Relaxed structures: P6/mmm LaCu2(10-11) on Pnma NiSi(001)

3 cells of LaCu2(10-11) on 4 of NiSi(001), with [01-1-1] along [1-20]; the film is strained by +3.6% and −4.4% in the plane and +0.6% along its normal. The learned potential PET-MAD placed the film on the substrate, for up to three pairs of terminations. DFT then relaxed up to 6 Å on each side of the interface, with the rest of the substrate held and the rest of the film rigid, and the same atoms of each slab alone.

The interface (30 Cu, 15 La, 40 Ni and 40 Si atoms), relaxed in r2SCAN+rVV10:
125
Lattice="6.657 5.109 0 -6.657 5.109 0 0 0 38.4" pbc="T T F"
Si -0.831 0.936 6.628
Si -4.159 6.045 6.628
Si -0.831 6.045 6.628
Si 2.498 6.045 6.628
Ni -2.497 2.421 7.044
Ni 0.832 2.421 7.044
Ni -2.497 7.531 7.044
Ni 0.832 7.531 7.044
Ni -5.824 5.022 7.707
Ni -2.496 5.022 7.707
Ni 0.833 5.022 7.707
Ni 4.161 5.022 7.707
Si -4.161 3.463 8.182
Si -0.832 3.463 8.182
Si 2.496 3.463 8.182
Si -0.832 8.572 8.182
Si 0.832 1.612 9.199
Si -2.496 6.721 9.199
Si 0.832 6.721 9.199
Si 4.161 6.721 9.199
Ni -4.161 5.133 9.754
Ni -0.833 5.133 9.754
Ni 2.496 5.133 9.754
Ni 5.825 5.133 9.754
Ni -0.832 2.599 10.415
Ni 2.496 2.599 10.415
Ni -0.832 7.708 10.415
Ni 2.496 7.708 10.415
Si -2.496 4.193 11.011
Si 0.833 4.193 11.011
Si 4.161 4.193 11.011
Si 0.833 9.302 11.011
Si -0.832 0.914 11.926
Si -4.161 6.023 11.926
Si -0.832 6.023 11.926
Si 2.496 6.023 11.926
Ni -2.496 2.513 12.515
Ni 0.832 2.513 12.515
Ni -2.496 7.622 12.515
Ni 0.832 7.622 12.515
Ni -5.825 5.068 13.197
Ni -2.496 5.068 13.197
Ni 0.832 5.068 13.197
Ni 4.161 5.068 13.197
Si -4.161 3.469 13.786
Si -0.832 3.469 13.786
Si 2.496 3.469 13.786
Si -0.832 8.578 13.786
Si 0.824 1.63 14.716
Si -2.492 6.74 14.717
Si 0.825 6.73 14.713
Si 4.166 6.73 14.714
Ni -0.816 5.137 15.308
Ni 2.495 5.127 15.334
Ni 5.804 5.136 15.308
Ni -4.161 5.157 15.27
Ni -0.826 2.599 15.946
Ni 2.494 7.643 15.948
Ni -0.84 7.708 15.947
Ni 2.493 2.582 15.971
Si -2.525 4.105 16.467
Si 0.858 9.215 16.464
Si 0.824 4.161 16.622
Si 4.164 4.159 16.623
Si 2.493 5.908 17.603
Si -4.168 5.962 17.553
Si -0.951 1.242 17.697
Si -0.727 6.341 17.692
Ni 0.977 2.496 18.163
Ni -2.799 2.566 18.187
Ni -2.653 7.603 18.165
Ni 1.119 7.673 18.182
Ni -6.041 5.007 18.502
Ni -2.299 5.009 18.506
Ni 0.676 4.974 18.76
Ni 4.308 4.973 18.759
Si -0.968 3.358 19.392
Si -0.709 8.463 19.392
Si -4.171 4.075 19.467
Si 2.49 3.577 19.66
La 2.486 6.4 20.873
La 0.313 1.011 20.957
La -1.999 6.119 20.96
Cu 4.57 4.148 21.142
Cu 0.404 4.15 21.144
Cu -4.173 4.245 21.801
Cu -1.83 3.155 21.895
Cu 0.144 8.264 21.895
Cu 2.487 3.216 22.052
Cu 0.269 5.808 23.107
Cu 4.702 5.806 23.106
Cu -4.172 6.117 23.36
Cu -6.304 4.894 23.919
Cu -2.039 4.895 23.921
La 0.177 2.877 24.034
Cu 2.485 4.891 23.976
La -1.864 7.987 24.035
La 2.486 7.841 24.129
Cu -1.954 3.574 26.121
Cu 2.484 3.574 26.121
Cu 0.265 8.683 26.121
La -4.173 5.723 26.553
La 0.265 5.723 26.553
La 4.703 5.723 26.553
Cu 0.265 2.762 26.984
Cu -1.954 7.871 26.984
Cu 2.484 7.871 26.984
Cu 0.265 1.208 28.957
Cu -1.954 6.317 28.957
Cu 2.484 6.317 28.957
La -1.955 3.316 29.068
La 2.482 3.316 29.068
La 0.263 8.425 29.068
Cu -4.174 5.503 29.902
Cu 0.264 5.503 29.902
Cu 4.702 5.503 29.902
Cu -4.178 3.342 31.245
Cu 0.26 3.342 31.245
Cu -1.959 8.451 31.245
Cu -1.96 2.369 31.77
Cu 2.478 2.369 31.77
Cu 0.259 7.478 31.77
La 0.257 0.355 31.934
La -1.962 5.464 31.934
La 2.477 5.464 31.934

The strained slab of P6/mmm LaCu2(10-11) alone (30 Cu and 15 La atoms), relaxed in r2SCAN+rVV10:
45
Lattice="6.657 5.109 0 -6.657 5.109 0 0 0 24" pbc="T T F"
La 0.265 0.635 6.558
La -1.952 5.744 6.561
La 2.482 5.744 6.56
Cu -4.173 3.75 6.774
Cu 0.265 3.747 6.772
Cu 4.703 3.75 6.774
Cu -1.954 2.758 7.251
Cu 2.484 2.759 7.252
Cu 0.265 7.871 7.257
Cu -4.173 5.746 8.616
Cu 0.265 5.747 8.618
Cu 4.703 5.746 8.615
La 0.265 2.817 9.468
La -1.955 7.926 9.469
La 2.485 7.926 9.469
Cu -6.392 4.951 9.561
Cu -1.954 4.954 9.565
Cu 2.484 4.953 9.564
Cu -1.955 3.435 11.566
Cu 2.483 3.435 11.566
Cu 0.264 8.544 11.566
La -4.174 5.583 11.997
La 0.264 5.583 11.997
La 4.702 5.583 11.997
Cu 0.264 2.623 12.429
Cu -1.955 7.732 12.429
Cu 2.483 7.732 12.429
Cu 0.264 1.068 14.402
Cu -1.955 6.177 14.402
Cu 2.483 6.177 14.402
La -1.956 3.177 14.512
La 2.482 3.177 14.512
La 0.263 8.286 14.512
Cu -4.174 5.364 15.347
Cu 0.264 5.364 15.347
Cu 4.702 5.364 15.347
Cu 0.259 3.203 16.69
Cu -1.96 8.312 16.69
Cu 2.478 8.312 16.69
Cu -1.961 2.23 17.215
Cu 2.478 2.23 17.215
Cu 0.258 7.338 17.215
La 0.257 0.216 17.379
La -1.962 5.325 17.379
La 2.476 5.325 17.379
